Relaxed crystal structures

Zn2GeSiAs4 (I-4), relaxed in r2SCAN:
{"group": "I-4", "cell": {"a": 5.64, "c": 11.061}, "sites": [["Zn", "2a", 0, 0, 0], ["Zn", "2c", 0, 0.5, 0.25], ["Ge", "2b", 0, 0, 0.5], ["Si", "2d", 0, 0.5, 0.75], ["As", "8g", 0.243, 0.2559, 0.6276]]}

Zn2GeSiP4 (I-4), relaxed in r2SCAN:
{"group": "I-4", "cell": {"a": 5.412, "c": 10.595}, "sites": [["Zn", "2a", 0, 0, 0], ["Zn", "2c", 0, 0.5, 0.25], ["Ge", "2b", 0, 0, 0.5], ["Si", "2d", 0, 0.5, 0.75], ["P", "8g", 0.2395, 0.2562, 0.6277]]}

Zn2SnSiAs4 (I-4), relaxed in r2SCAN:
{"group": "I-4", "cell": {"a": 5.733, "c": 11.356}, "sites": [["Zn", "2a", 0, 0, 0], ["Zn", "2c", 0, 0.5, 0.25], ["Sn", "2b", 0, 0, 0.5], ["Si", "2d", 0, 0.5, 0.75], ["As", "8g", 0.2546, 0.2703, 0.6328]]}

Cd2GeSiAs4 (I-4), relaxed in r2SCAN:
{"group": "I-4", "cell": {"a": 5.949, "c": 11.121}, "sites": [["Cd", "2a", 0, 0, 0], ["Cd", "2c", 0, 0.5, 0.25], ["Ge", "2b", 0, 0, 0.5], ["Si", "2d", 0, 0.5, 0.75], ["As", "8g", 0.2155, 0.2558, 0.6279]]}

Zn2GeSiSb4 (I-4), relaxed in r2SCAN:
{"group": "I-4", "cell": {"a": 6.092, "c": 12.052}, "sites": [["Zn", "2a", 0, 0, 0], ["Zn", "2c", 0, 0.5, 0.25], ["Ge", "2b", 0, 0, 0.5], ["Si", "2d", 0, 0.5, 0.75], ["Sb", "8g", 0.2497, 0.2546, 0.6269]]}

Cd2SnGeP4 (I-4), relaxed in r2SCAN:
{"group": "I-4", "cell": {"a": 5.845, "c": 11.228}, "sites": [["Cd", "2a", 0, 0, 0], ["Cd", "2c", 0, 0.5, 0.25], ["Sn", "2b", 0, 0, 0.5], ["Ge", "2d", 0, 0.5, 0.75], ["P", "8g", 0.2293, 0.2649, 0.6309]]}

Cd2GeSiP4 (I-4), relaxed in r2SCAN:
{"group": "I-4", "cell": {"a": 5.728, "c": 10.647}, "sites": [["Cd", "2a", 0, 0, 0], ["Cd", "2c", 0, 0.5, 0.25], ["Ge", "2b", 0, 0, 0.5], ["Si", "2d", 0, 0.5, 0.75], ["P", "8g", 0.2102, 0.2561, 0.628]]}
